Relaxed structures from a DFT study of a Si dangling bond (backed by two Si and one O) near the interface of HfO2 on Si(001)

They can include metastable forms and reference structures, such as a clean host or a free molecule. Learned potentials proposed many of the starting structures, and made any amorphous part.

A reaction's end (H5Hf39O91Si104, net moment 1 μB), relaxed in r2SCAN:
239
Lattice="10.8885 0 0 0 10.8885 0 -0.3885 -0.5417 31.6355" pbc="T T T"
O 1.319 9.332 0.151
O 1.2 4.14 0.253
Si 7.628 8.361 0.368
Si 0.157 10.47 0.405
Si 5.344 10.687 0.422
Si 2.411 3.063 0.534
Si 7.437 3.164 0.725
Si 5.822 4.961 0.721
Si 10.878 5.177 0.655
Si 2.382 8.205 0.687
Si 1.239 1.302 1.674
Si 9.316 9.459 1.682
Si 6.528 1.317 1.828
Si 9.305 4.007 1.912
Si 3.972 4.091 1.927
Si 6.694 6.779 1.891
Si 3.921 9.481 1.88
Si 1.141 6.731 1.976
Si 8.006 -0.04 3.103
Si 10.725 2.586 3.141
Si 2.548 0.001 3.176
Si 5.281 8.106 3.228
Si 10.62 8.135 3.199
Si 5.214 2.637 3.278
Si 2.586 5.424 3.278
Si 8.052 5.451 3.288
Si 9.353 1.282 4.535
Si 1.189 3.995 4.534
Si 1.152 9.505 4.519
Si 6.664 9.496 4.529
Si 3.873 1.297 4.63
Si 6.628 4.042 4.569
Si 3.913 6.785 4.628
Si 9.38 6.783 4.655
Si 5.289 -0.063 5.922
Si 10.695 -0.057 5.925
Si 8.004 2.666 5.902
Si 10.756 5.379 5.931
Si 2.516 8.149 5.92
Si 7.985 8.147 5.947
Si 2.523 2.674 5.958
Si 5.271 5.394 5.955
Si 1.159 1.308 7.295
Si 6.642 1.309 7.289
Si 3.902 4.033 7.318
Si 9.367 4.026 7.268
Si 1.204 6.753 7.309
Si 6.634 6.773 7.295
Si 3.908 9.478 7.277
Si 9.351 9.482 7.32
Si 2.547 -0.049 8.622
Si 8.015 5.403 8.614
Si 5.252 8.112 8.646
Si 7.988 -0.047 8.676
Si 5.278 2.663 8.658
Si 10.707 2.678 8.651
Si 2.557 5.399 8.689
Si 10.712 8.106 8.665
Si 3.886 1.297 10.005
Si 9.359 1.326 10.021
Si 1.175 4.025 10.035
Si 6.659 4.06 9.979
Si 9.357 6.729 10.024
Si 3.933 6.755 10.046
Si 1.213 9.475 9.997
Si 6.599 9.471 10.021
Si -0.135 -0.035 11.337
Si 8.014 2.727 11.346
Si 7.945 8.063 11.345
Si 5.222 -0.059 11.375
Si 2.54 2.652 11.379
Si 5.304 5.373 11.377
Si 10.728 5.393 11.407
Si 2.562 8.123 11.374
Si 6.57 1.407 12.621
Si 9.356 9.453 12.579
Si 3.927 4.005 12.715
Si 1.252 6.739 12.744
Si 1.201 1.298 12.782
Si 9.369 4.037 12.789
Si 6.627 6.709 12.796
Si 3.886 9.461 12.794
Si 7.975 0.002 13.76
Si 10.69 8.119 13.945
Si -0.106 2.706 14.146
Si 5.249 2.665 14.106
Si 2.653 5.38 14.09
Si 5.223 8.051 14.136
Si 2.539 -0.054 14.181
Si 7.999 5.358 14.182
Si 6.685 9.571 15.139
Si 9.252 1.273 15.225
Si 9.482 6.736 15.401
Si 1.117 9.397 15.416
Si 1.32 4.07 15.527
Si 3.955 1.278 15.56
Si 6.559 4.026 15.55
Si 3.924 6.689 15.639
Si 8.133 8.319 16.394
Si 10.334 10.592 16.516
Si 7.663 2.275 16.605
Si 1.982 7.595 16.636
Si 5.556 -0.032 16.717
Si 0.342 5.846 16.712
Si 2.924 2.942 16.89
Si 5.144 5.179 17.095
O 9.206 9.459 17.198
O 6.652 1.115 17.256
O 7.024 7.636 17.339
O 4.05 3.982 17.613
O 10.573 0.439 17.997
O 8.388 2.884 17.992
H 2.18 8.053 18.033
O 5.03 9.903 17.985
H 9.345 2.78 18.117
O -0.024 5.387 18.232
O 2.371 2.31 18.313
O 5.746 5.744 18.524
Hf 5.972 7.984 18.986
H 8.017 1.737 19.077
Hf 9.267 10.161 19.26
Hf 0.993 1.389 19.45
O 7.694 9.025 19.405
O 3.91 7.891 19.572
O 1.655 10.298 19.551
O 10.53 2.818 19.733
Hf 3.669 9.985 19.692
O 8.054 0.999 19.759
O 8.585 6.145 19.858
O 4.307 1.058 19.992
Hf 10.121 4.863 19.98
O 5.978 2.987 20.065
Hf 3.936 3.182 20.16
O 10.125 8.713 20.267
Hf 6.837 4.943 20.431
O 2.482 4.572 20.477
O 8.527 3.78 20.741
O 6.52 7.129 20.709
O 5.461 9.73 20.656
O 10.424 0.368 20.765
Hf 6.191 0.864 20.846
O 4.819 5.066 21.026
O 2.035 1.972 21.077
Hf 3.336 6.619 21.118
Hf 8.368 7.843 21.151
Hf 9.25 2.025 21.47
Hf 0.862 9.589 21.483
O 0.36 5.287 21.55
O 1.524 7.66 21.571
O 2.944 10.065 21.634
O 7.636 10.01 21.837
O 7.33 1.916 22.202
O 3.997 2.922 22.22
Hf 1.702 3.833 22.298
O 4.431 7.658 22.326
O 9.144 6.378 22.418
O 6.895 4.978 22.486
O -0.204 2.857 22.576
O 5.22 0.506 22.666
Hf 3.172 0.886 22.732
O 10.187 8.766 22.829
Hf 5.675 9.118 22.766
O 3.039 5.463 22.929
Hf 0.17 6.783 22.998
Hf 5.013 4.563 23.207
O 7.415 8.01 23.183
O 1.085 -0.206 23.252
O 9.264 0.804 23.412
O 2.053 2.284 23.703
Hf 8.621 9.794 23.691
Hf 7.846 6.03 24.017
Hf 0.235 1.508 24.129
Hf 6.787 1.516 24.129
O 0.876 5.068 24.068
O 1.645 7.763 24.335
O 5.95 3.262 24.376
O 6.688 10.378 24.408
O 3.31 -0.218 24.495
O 5.745 6.019 24.511
O 9.948 6.684 24.835
O 4.968 8.622 24.752
Hf 2.625 6.028 24.96
O 3.67 4.281 25.097
O 8.551 4.452 25.22
Hf 1.669 9.6 25.277
O 5.159 1.357 25.631
O 0.273 2.899 25.563
O 8.879 9.659 25.682
O 0.75 0.432 25.81
O 8.01 1.55 25.77
Hf 10.531 4.844 25.783
O 7.665 7.108 25.803
Hf 4.773 10.301 25.916
Hf 5.691 7.285 26.098
Hf 4.399 3.031 26.412
O 3.677 6.873 26.486
O 1.425 5.712 26.559
Hf 9.428 7.813 26.562
O 0.359 8.744 26.721
O 3.051 9.524 26.796
Hf 7.825 3.315 26.882
O 5.967 4.208 26.894
O 6.23 9.221 27.046
Hf 8.025 -0.117 27.319
Hf 0.501 1.861 27.385
O 2.531 2.723 27.354
O 9.801 3.427 27.371
O 9.897 6.035 27.512
O 9.831 0.533 27.867
O 4.505 0.335 27.96
O 7.116 1.713 28.032
Hf 2.386 6.718 28.142
O 6.145 6.75 28.098
O 8.912 8.938 28.201
O 1.445 0.254 28.563
O 3.71 5.307 28.666
Hf -0.061 9.753 28.702
O 4.761 2.968 28.762
O 7.844 4.345 28.755
Hf 3.129 9.965 28.846
Hf 5.878 4.91 28.893
Hf 10.13 4.674 29.034
O 1.636 8.501 29.005
O 0.558 3.015 29.102
O 6.937 -0.44 29.191
Hf 2.536 3.649 29.17
O 1.235 5.41 29.186
O 4.338 8.401 29.188
Hf 6.335 8.488 29.188
Hf 5.655 1.182 29.296
O 7.47 7.345 30.467
O 10.214 10.252 30.52
O 4.407 -0.07 30.624
O 2.798 2.431 30.734
O 5.356 4.866 30.798
H 7.24 2.286 30.871
O 9.791 5.139 30.921
H 2.646 6.99 31.161
O 6.063 8.992 31.544

A reaction's end (H5Hf39O91Si104, net moment 1 μB), relaxed in r2SCAN:
239
Lattice="10.8885 0 0 0 10.8885 0 -0.3885 -0.5417 31.6355" pbc="T T T"
O 1.32 9.34 0.157
O 1.186 4.142 0.272
Si 7.634 8.377 0.381
Si 0.153 10.475 0.396
Si 5.355 10.704 0.423
Si 2.402 3.07 0.537
Si 10.865 5.186 0.648
Si 7.437 3.174 0.729
Si 5.821 4.97 0.721
Si 2.385 8.212 0.683
Si 1.229 1.31 1.669
Si 9.318 9.474 1.689
Si 6.527 1.333 1.836
Si 9.296 4.023 1.916
Si 3.966 4.104 1.925
Si 6.688 6.791 1.891
Si 3.92 9.496 1.872
Si 1.133 6.743 1.967
Si 8.004 -0.023 3.104
Si 10.717 2.599 3.135
Si 2.542 0.012 3.167
Si 5.273 8.121 3.222
Si 10.618 8.149 3.196
Si 5.208 2.654 3.276
Si 2.577 5.438 3.271
Si 8.043 5.467 3.288
Si 9.345 1.302 4.532
Si 1.177 4.011 4.525
Si 1.146 9.521 4.511
Si 6.654 9.513 4.522
Si 3.863 1.312 4.62
Si 6.617 4.061 4.565
Si 3.902 6.804 4.618
Si 9.371 6.802 4.648
Si 5.277 -0.045 5.913
Si 10.687 -0.039 5.915
Si 2.512 2.69 5.947
Si 7.993 2.687 5.895
Si 5.258 5.413 5.944
Si 10.743 5.396 5.923
Si 2.506 8.168 5.912
Si 7.973 8.165 5.939
Si 1.148 1.327 7.284
Si 6.628 1.331 7.276
Si 3.887 4.053 7.303
Si 9.347 4.051 7.261
Si 1.19 6.773 7.295
Si 6.617 6.794 7.285
Si 3.894 9.5 7.268
Si 9.338 9.504 7.306
Si 2.533 -0.028 8.617
Si 5.261 2.685 8.645
Si 10.692 2.701 8.636
Si 7.991 5.426 8.611
Si 5.236 8.133 8.638
Si 10.696 8.127 8.649
Si 7.974 -0.024 8.662
Si 2.543 5.421 8.675
Si 3.872 1.323 9.996
Si 9.344 1.353 10.004
Si 1.159 4.051 10.016
Si 6.628 4.082 9.974
Si 3.914 6.776 10.038
Si 9.336 6.76 10.01
Si 1.194 9.492 9.985
Si 6.582 9.496 10.005
Si 10.737 -0.012 11.325
Si 7.994 2.751 11.333
Si 7.927 8.097 11.342
Si 5.208 -0.036 11.37
Si 2.52 2.682 11.367
Si 5.273 5.397 11.388
Si 10.704 5.416 11.389
Si 2.542 8.144 11.373
Si 6.56 1.428 12.617
Si 9.327 9.501 12.579
Si 3.874 4.035 12.735
Si 1.209 6.764 12.739
Si 1.181 1.327 12.758
Si 9.347 4.066 12.767
Si 6.611 6.74 12.79
Si 3.866 9.486 12.786
Si 7.962 0.047 13.81
Si 10.665 8.163 13.955
Si -0.149 2.716 14.113
Si 5.238 2.703 14.106
Si 2.595 5.412 14.133
Si 5.201 8.077 14.135
Si 2.529 -0.011 14.174
Si 7.996 5.393 14.181
Si 6.666 9.585 15.148
Si 9.225 1.336 15.284
Si 9.465 6.778 15.42
Si 1.1 9.452 15.407
Si 6.556 4.067 15.537
Si 3.964 1.3 15.553
Si 3.902 6.724 15.647
Si 1.113 3.928 15.776
Si 8.11 8.357 16.434
Si 10.314 -0.26 16.554
Si 5.555 -0.009 16.74
Si 7.636 2.362 16.714
Si 1.998 7.687 16.651
Si 0.352 5.963 16.764
Si 2.958 2.936 16.934
H 0.214 3.268 16.856
Si 5.153 5.219 17.104
O 9.172 9.506 17.199
O 6.634 1.149 17.266
O 6.983 7.666 17.338
O 4.074 4.012 17.574
O 10.6 0.429 18.026
O 8.26 3.123 18.029
H 2.19 8.138 18.047
O 5.017 9.923 17.978
O 0.055 5.58 18.304
O 2.474 2.29 18.366
O 5.747 5.765 18.529
H 8.3 2.531 18.803
Hf 5.983 7.991 19.048
Hf 9.245 10.23 19.315
O 7.724 8.996 19.418
Hf 1.017 1.393 19.466
O 3.916 7.879 19.575
O 1.685 10.292 19.551
Hf 3.688 9.99 19.716
O 10.604 2.831 19.812
O 8.118 0.946 19.864
O 8.591 6.131 19.861
O 4.361 1.034 20.003
Hf 10.134 4.842 19.962
O 5.998 2.984 20.067
Hf 3.964 3.142 20.211
O 10.127 8.738 20.3
Hf 6.855 4.925 20.441
O 2.498 4.536 20.494
O 5.496 9.691 20.638
O 8.54 3.766 20.741
O 6.537 7.11 20.742
O 10.502 0.369 20.793
Hf 6.283 0.849 20.811
O 4.834 5.047 21.044
O 2.091 1.943 21.092
Hf 3.348 6.598 21.131
Hf 8.4 7.832 21.164
Hf 9.245 1.998 21.448
O 0.354 5.261 21.546
Hf 0.872 9.571 21.488
O 1.531 7.633 21.577
O 2.962 10.048 21.647
O 7.627 9.945 21.885
O 7.332 1.915 22.216
O 4.052 2.879 22.253
Hf 1.687 3.8 22.295
O 4.435 7.646 22.329
O 9.152 6.35 22.424
O 6.909 4.944 22.498
O -0.192 2.825 22.595
O 5.257 0.456 22.667
Hf 3.215 0.86 22.743
O 10.194 8.734 22.846
Hf 5.701 9.098 22.766
O 3.049 5.433 22.934
Hf 0.176 6.757 22.998
Hf 5.03 4.531 23.221
O 7.431 7.973 23.225
O 1.092 -0.258 23.279
O 9.27 0.765 23.407
O 2.07 2.249 23.703
Hf 8.634 9.761 23.714
Hf 7.852 6.009 24.018
Hf 0.246 1.473 24.117
Hf 6.781 1.486 24.12
O 0.882 5.04 24.066
O 1.651 7.731 24.344
O 5.985 3.249 24.417
O 3.322 -0.261 24.499
O 5.746 5.994 24.517
O 6.695 10.351 24.452
O 9.954 6.656 24.842
O 4.981 8.586 24.759
Hf 2.632 5.998 24.953
O 3.675 4.248 25.096
O 8.56 4.424 25.219
Hf 1.678 9.574 25.271
O 5.138 1.333 25.606
O 0.278 2.864 25.561
O 8.894 9.625 25.703
O 0.758 0.399 25.82
O 8.013 1.52 25.768
Hf 10.534 4.807 25.774
O 7.67 7.061 25.831
Hf 4.796 10.271 25.907
Hf 5.693 7.252 26.102
Hf 4.399 3.002 26.408
O 3.677 6.838 26.492
O 1.426 5.669 26.553
Hf 9.431 7.777 26.57
O 0.371 8.705 26.74
O 3.07 9.487 26.798
Hf 7.816 3.292 26.857
O 5.956 4.192 26.903
O 6.246 9.196 27.056
Hf 8.029 -0.136 27.312
Hf 0.5 1.83 27.379
O 2.531 2.698 27.354
O 9.791 3.386 27.367
O 9.906 5.996 27.513
O 4.513 0.322 27.948
O 9.836 0.5 27.87
O 7.113 1.699 28.02
Hf 2.355 6.68 28.124
O 6.141 6.731 28.113
O 8.915 8.901 28.214
O 1.45 0.225 28.569
O 3.695 5.294 28.678
Hf -0.053 9.723 28.696
O 4.754 2.954 28.777
O 7.841 4.325 28.751
Hf 3.14 9.936 28.822
Hf 5.875 4.891 28.889
Hf 10.111 4.635 29.025
O 1.656 8.469 29.013
O 0.551 2.985 29.102
O 6.953 -0.445 29.196
Hf 2.528 3.63 29.162
O 1.22 5.378 29.187
O 4.389 8.433 29.241
Hf 6.372 8.479 29.179
Hf 5.655 1.166 29.283
O 7.491 7.352 30.492
O 10.207 10.242 30.516
O 4.427 -0.039 30.642
O 2.788 2.433 30.746
O 5.359 4.869 30.802
H 7.258 2.295 30.884
O 9.776 5.128 30.915
H 2.65 6.989 31.166
O 6.085 9.014 31.578

A reaction's end (H5Hf39O91Si104, net moment 1 μB), relaxed in r2SCAN:
239
Lattice="10.8885 0 0 0 10.8885 0 -0.3885 -0.5417 31.6355" pbc="T T T"
O 1.319 9.336 0.152
O 1.196 4.134 0.251
Si 7.623 8.359 0.371
Si 0.158 10.474 0.405
Si 5.336 10.682 0.425
Si 2.412 3.061 0.529
Si 7.437 3.161 0.726
Si 5.823 4.958 0.722
Si 10.877 5.174 0.651
Si 2.38 8.206 0.688
Si 1.24 1.303 1.676
Si 9.315 9.461 1.679
Si 6.525 1.315 1.827
Si 9.304 4.007 1.913
Si 3.97 4.091 1.925
Si 6.692 6.777 1.894
Si 3.916 9.479 1.886
Si 1.138 6.729 1.974
Si 8.005 -0.039 3.103
Si 10.726 2.588 3.142
Si 2.546 0.002 3.181
Si 5.28 8.106 3.231
Si 10.618 8.136 3.197
Si 5.213 2.638 3.276
Si 2.585 5.425 3.277
Si 8.052 5.452 3.29
Si 9.351 1.284 4.535
Si 1.189 3.998 4.535
Si 1.15 9.505 4.521
Si 6.663 9.499 4.53
Si 3.874 1.3 4.632
Si 6.626 4.043 4.569
Si 3.911 6.786 4.629
Si 9.38 6.786 4.655
Si 5.29 -0.058 5.924
Si 10.693 -0.054 5.926
Si 8.003 2.669 5.903
Si 10.756 5.383 5.933
Si 2.515 8.151 5.922
Si 7.986 8.151 5.948
Si 2.523 2.678 5.959
Si 5.27 5.396 5.955
Si 1.159 1.312 7.294
Si 6.643 1.314 7.293
Si 3.901 4.037 7.32
Si 9.365 4.03 7.268
Si 1.203 6.756 7.313
Si 6.633 6.776 7.295
Si 3.908 9.482 7.278
Si 9.35 9.486 7.322
Si 2.548 -0.043 8.622
Si 8.015 5.408 8.615
Si 5.253 8.117 8.646
Si 7.99 -0.041 8.68
Si 5.277 2.67 8.663
Si 10.707 2.682 8.65
Si 2.557 5.404 8.692
Si 10.712 8.112 8.668
Si 3.885 1.303 10.008
Si 9.364 1.332 10.025
Si 1.174 4.028 10.036
Si 6.658 4.07 9.982
Si 9.355 6.734 10.027
Si 3.934 6.762 10.047
Si 1.215 9.482 9.999
Si 6.598 9.476 10.023
Si -0.127 -0.028 11.343
Si 8.018 2.736 11.344
Si 7.945 8.07 11.349
Si 5.22 -0.055 11.377
Si 2.536 2.656 11.383
Si 5.304 5.385 11.382
Si 10.728 5.398 11.409
Si 2.564 8.132 11.376
Si 6.576 1.411 12.614
Si 9.362 9.458 12.581
Si 3.921 4.015 12.712
Si 1.254 6.746 12.741
Si 1.207 1.3 12.798
Si 9.37 4.044 12.792
Si 6.622 6.729 12.805
Si 3.884 9.469 12.802
Si 7.984 0.012 13.756
Si 10.7 8.127 13.946
Si 5.247 2.668 14.089
Si 2.652 5.392 14.092
Si 2.547 -0.052 14.206
Si -0.111 2.708 14.152
Si 7.996 5.37 14.178
Si 5.22 8.072 14.156
Si 6.692 9.599 15.146
Si 9.245 1.277 15.234
Si 9.48 6.75 15.397
Si 1.112 9.396 15.438
Si 6.543 4.032 15.527
Si 1.319 4.078 15.52
Si 3.985 1.29 15.569
Si 3.917 6.698 15.652
Si 8.132 8.336 16.395
Si 10.32 10.592 16.527
Si 7.676 2.313 16.617
Si 5.611 0.014 16.746
Si 0.323 5.836 16.716
Si 1.967 7.584 16.66
Si 2.932 2.956 16.871
Si 5.149 5.185 17.096
O 9.181 9.481 17.204
O 6.704 1.162 17.322
O 7.021 7.628 17.32
H 8.874 3.954 17.467
O 4.051 3.992 17.618
O 8.529 3.127 17.839
O 10.572 0.441 18.002
O 5.078 9.921 17.987
H 2.166 8.026 18.061
O -0.126 5.335 18.209
O 2.361 2.314 18.278
O 5.765 5.737 18.526
H 9.768 2.711 18.839
Hf 6.001 7.973 18.988
Hf 9.215 10.239 19.282
Hf 1.063 1.305 19.418
O 7.704 8.996 19.411
O 10.466 2.795 19.548
O 1.701 10.281 19.488
O 3.939 7.9 19.563
Hf 3.724 9.994 19.683
O 8.571 6.173 19.831
O 8.088 0.918 19.906
O 4.312 1.088 19.933
Hf 10.085 4.946 20.03
O 5.978 3.02 20.07
Hf 3.929 3.203 20.139
O 10.104 8.768 20.304
Hf 6.835 4.954 20.444
O 2.486 4.595 20.461
O 8.559 3.789 20.729
O 6.524 7.129 20.734
O 5.488 9.766 20.657
O 10.507 0.397 20.758
Hf 6.227 0.93 20.78
O 2.031 2.021 21.021
O 4.822 5.086 21.034
Hf 3.349 6.646 21.124
Hf 8.36 7.895 21.184
Hf 9.179 1.97 21.442
Hf 0.849 9.591 21.481
O 0.388 5.304 21.556
O 1.526 7.669 21.566
O 2.93 10.101 21.602
O 7.644 9.911 21.889
O 7.3 1.945 22.22
O 3.987 2.931 22.203
Hf 1.718 3.837 22.289
O 4.425 7.703 22.323
O 9.154 6.37 22.388
O -0.184 2.828 22.477
O 6.902 4.946 22.496
O 5.227 0.51 22.651
Hf 3.188 0.878 22.732
Hf 5.702 9.143 22.767
O 3.048 5.482 22.927
O 10.203 8.767 22.863
Hf 0.177 6.789 23.007
O 1.088 -0.208 23.246
Hf 5.006 4.562 23.207
O 7.428 7.981 23.243
O 9.253 0.792 23.381
O 2.055 2.283 23.681
Hf 8.63 9.78 23.729
Hf 7.851 6.021 24.015
Hf 0.228 1.519 24.081
Hf 6.756 1.505 24.135
O 0.88 5.067 24.065
O 1.645 7.764 24.334
O 5.9 3.245 24.403
O 6.685 10.371 24.411
O 3.316 -0.229 24.483
O 5.75 6.007 24.507
O 9.942 6.677 24.832
O 4.978 8.608 24.761
Hf 2.627 6.035 24.963
O 3.656 4.285 25.085
O 8.556 4.435 25.219
Hf 1.657 9.605 25.269
O 0.26 2.895 25.53
O 5.15 1.331 25.641
O 8.856 9.641 25.713
O 0.73 0.436 25.778
O 7.996 1.538 25.766
Hf 10.535 4.839 25.778
O 7.673 7.066 25.831
Hf 4.765 10.277 25.925
Hf 5.7 7.27 26.1
Hf 4.411 3.033 26.383
O 3.685 6.866 26.491
O 1.428 5.715 26.56
Hf 9.424 7.796 26.581
O 0.348 8.749 26.71
O 3.037 9.52 26.791
Hf 7.834 3.302 26.882
O 5.977 4.201 26.892
O 6.227 9.203 27.057
Hf 8.02 -0.128 27.336
O 2.536 2.713 27.328
Hf 0.503 1.853 27.358
O 9.813 3.417 27.362
O 9.907 6.021 27.517
O 9.831 0.529 27.86
O 4.507 0.309 27.968
O 7.117 1.702 28.039
Hf 2.4 6.71 28.149
O 6.143 6.738 28.109
O 8.918 8.926 28.218
O 1.446 0.249 28.544
O 3.719 5.291 28.662
Hf -0.063 9.751 28.702
O 4.761 2.953 28.755
O 7.852 4.329 28.753
Hf 3.119 9.957 28.847
Hf 5.886 4.895 28.893
Hf 10.146 4.657 29.033
O 1.625 8.492 29.001
O 0.568 2.998 29.087
O 6.932 -0.454 29.201
Hf 2.546 3.63 29.152
O 1.248 5.393 29.185
O 4.314 8.376 29.181
Hf 6.316 8.475 29.195
Hf 5.651 1.171 29.297
O 7.463 7.34 30.47
O 10.221 10.263 30.521
O 4.397 -0.085 30.624
O 2.799 2.425 30.73
O 5.362 4.857 30.797
H 7.241 2.286 30.872
O 9.794 5.133 30.915
H 2.645 6.993 31.162
O 6.051 8.983 31.547

A reaction's end (H5Hf39O91Si104, net moment 1 μB), relaxed in r2SCAN:
239
Lattice="10.8885 0 0 0 10.8885 0 -0.3885 -0.5417 31.6355" pbc="T T T"
O 1.318 9.342 0.157
O 1.185 4.144 0.271
Si 7.633 8.377 0.382
Si 0.152 10.476 0.397
Si 5.352 10.704 0.424
Si 2.401 3.071 0.539
Si 10.864 5.187 0.648
Si 7.435 3.176 0.729
Si 5.819 4.972 0.72
Si 2.383 8.214 0.684
Si 1.227 1.312 1.671
Si 9.317 9.476 1.69
Si 6.524 1.334 1.835
Si 9.294 4.024 1.916
Si 3.965 4.106 1.925
Si 6.686 6.793 1.892
Si 3.918 9.498 1.873
Si 1.131 6.744 1.968
Si 8.002 -0.021 3.104
Si 10.716 2.601 3.137
Si 2.54 0.014 3.169
Si 5.271 8.122 3.223
Si 10.616 8.149 3.198
Si 5.207 2.655 3.276
Si 2.576 5.44 3.271
Si 8.041 5.468 3.288
Si 9.343 1.303 4.534
Si 1.178 4.013 4.525
Si 1.144 9.523 4.513
Si 6.652 9.516 4.522
Si 3.861 1.314 4.622
Si 6.616 4.062 4.565
Si 3.9 6.805 4.619
Si 9.368 6.802 4.65
Si 5.276 -0.043 5.914
Si 10.685 -0.038 5.917
Si 2.51 2.692 5.949
Si 7.991 2.689 5.897
Si 5.257 5.415 5.945
Si 10.744 5.397 5.923
Si 2.505 8.169 5.913
Si 7.971 8.167 5.94
Si 1.146 1.329 7.286
Si 6.626 1.334 7.278
Si 9.352 4.049 7.262
Si 3.886 4.055 7.305
Si 1.188 6.776 7.298
Si 6.614 6.796 7.286
Si 3.892 9.502 7.27
Si 9.336 9.504 7.308
Si 2.532 -0.024 8.619
Si 5.26 2.688 8.649
Si 10.69 2.696 8.643
Si 7.999 5.431 8.604
Si 5.231 8.135 8.641
Si 7.972 -0.023 8.663
Si 2.539 5.421 8.676
Si 10.697 8.132 8.655
Si 3.868 1.326 10
Si 9.342 1.343 10.014
Si 1.157 4.048 10.02
Si 6.642 4.088 9.963
Si 3.904 6.78 10.038
Si 9.339 6.76 10.014
Si 1.191 9.502 9.992
Si 6.581 9.498 10.004
Si 7.998 2.754 11.333
Si 7.931 8.104 11.339
Si 5.206 -0.036 11.369
Si 10.736 -0.016 11.35
Si 2.516 2.682 11.377
Si 5.285 5.402 11.363
Si 10.704 5.412 11.396
Si 2.527 8.149 11.38
Si 6.561 1.432 12.61
Si 9.332 9.478 12.61
Si 3.908 4.038 12.701
Si 1.172 1.335 12.788
Si 9.349 4.062 12.778
Si 1.204 6.761 12.75
Si 6.61 6.75 12.769
Si 3.859 9.489 12.784
Si 7.979 0.069 13.802
Si 10.643 8.115 14.007
Si 5.224 2.688 14.101
Si 2.645 5.419 14.097
Si 7.964 5.384 14.15
Si 5.216 8.097 14.123
Si 2.511 -0.029 14.183
Si -0.14 2.741 14.171
Si 6.66 9.626 15.129
Si 9.226 1.342 15.309
Si 1.085 9.424 15.426
Si 1.327 4.088 15.52
Si 6.54 4.055 15.521
Si 3.936 1.298 15.553
Si 9.35 6.612 15.626
Si 3.933 6.74 15.629
Si 8.071 8.385 16.423
Si 10.306 -0.27 16.565
Si 5.536 0.004 16.738
Si 7.621 2.367 16.718
Si 2.027 7.673 16.659
H 8.793 5.81 16.844
Si 0.461 5.876 16.763
Si 2.92 2.957 16.899
Si 5.145 5.211 17.095
O 9.151 9.51 17.203
O 6.615 1.157 17.272
O 6.899 7.741 17.309
O 4.044 4.014 17.567
O 10.587 0.427 18.033
O 8.258 3.118 18.034
O 4.994 9.936 17.974
H 2.223 8.129 18.051
O 2.369 2.314 18.302
O 0.152 5.446 18.288
O 5.752 5.757 18.518
H 8.307 2.515 18.798
Hf 5.969 7.997 19.053
Hf 9.235 10.227 19.322
O 7.723 8.982 19.418
Hf 1.009 1.385 19.473
O 1.678 10.287 19.549
O 3.91 7.882 19.581
Hf 3.682 9.996 19.709
O 10.583 2.81 19.818
O 8.612 6.129 19.843
O 8.108 0.944 19.863
O 4.343 1.049 19.978
Hf 10.14 4.829 19.951
O 5.995 2.985 20.07
Hf 3.961 3.157 20.219
O 10.128 8.733 20.297
Hf 6.861 4.927 20.434
O 2.497 4.544 20.5
O 5.494 9.702 20.629
O 8.539 3.768 20.744
O 6.545 7.097 20.736
O 10.493 0.36 20.802
Hf 6.269 0.867 20.801
O 4.835 5.048 21.039
O 2.093 1.954 21.086
Hf 3.346 6.599 21.134
Hf 8.402 7.829 21.162
Hf 9.241 1.996 21.449
O 0.347 5.254 21.543
Hf 0.868 9.566 21.488
O 1.53 7.629 21.579
O 2.957 10.054 21.644
O 7.634 9.932 21.879
O 7.326 1.915 22.213
O 4.052 2.881 22.253
Hf 1.683 3.802 22.3
O 4.442 7.648 22.326
O 9.149 6.346 22.423
O 6.908 4.944 22.495
O -0.195 2.822 22.597
O 5.252 0.458 22.657
Hf 3.211 0.858 22.746
O 10.193 8.729 22.845
Hf 5.704 9.103 22.762
O 3.051 5.434 22.936
Hf 0.173 6.753 22.997
Hf 5.032 4.532 23.221
O 7.429 7.97 23.226
O 1.088 -0.26 23.28
O 9.261 0.766 23.411
O 2.066 2.248 23.701
Hf 8.633 9.757 23.712
Hf 7.851 6.008 24.017
Hf 0.241 1.471 24.118
Hf 6.783 1.486 24.118
O 0.881 5.038 24.065
O 1.65 7.729 24.343
O 5.986 3.248 24.414
O 6.693 10.35 24.441
O 3.32 -0.261 24.497
O 5.744 5.993 24.518
O 9.953 6.654 24.841
O 4.981 8.587 24.757
Hf 2.632 5.998 24.955
O 3.674 4.246 25.098
O 8.56 4.422 25.219
Hf 1.675 9.572 25.271
O 5.138 1.332 25.604
O 0.277 2.863 25.561
O 8.889 9.623 25.702
O 0.757 0.399 25.82
O 8.011 1.517 25.77
Hf 10.533 4.806 25.775
O 7.669 7.058 25.832
Hf 4.794 10.27 25.906
Hf 5.693 7.254 26.101
Hf 4.398 3 26.408
O 3.677 6.838 26.492
O 1.426 5.669 26.553
Hf 9.43 7.776 26.57
O 0.369 8.705 26.738
O 3.068 9.488 26.797
Hf 7.816 3.291 26.858
O 5.955 4.189 26.903
O 6.245 9.197 27.055
Hf 8.028 -0.137 27.314
Hf 0.5 1.829 27.38
O 2.53 2.697 27.355
O 9.791 3.386 27.367
O 9.905 5.995 27.513
O 4.511 0.322 27.948
O 9.836 0.499 27.87
O 7.112 1.698 28.022
Hf 2.356 6.68 28.125
O 6.141 6.731 28.112
O 8.914 8.901 28.214
O 1.449 0.224 28.569
O 3.695 5.293 28.677
Hf -0.055 9.722 28.697
O 4.754 2.953 28.778
O 7.841 4.324 28.751
Hf 3.138 9.936 28.823
Hf 5.874 4.89 28.889
Hf 10.111 4.634 29.026
O 1.654 8.469 29.012
O 0.55 2.985 29.102
O 6.951 -0.447 29.196
Hf 2.528 3.629 29.163
O 1.22 5.378 29.188
O 4.385 8.429 29.237
Hf 6.369 8.478 29.18
Hf 5.654 1.166 29.284
O 7.489 7.353 30.492
O 10.206 10.243 30.516
O 4.423 -0.043 30.64
O 2.787 2.432 30.747
O 5.358 4.872 30.801
H 7.256 2.296 30.883
O 9.775 5.13 30.915
H 2.647 6.991 31.167
O 6.082 9.014 31.577
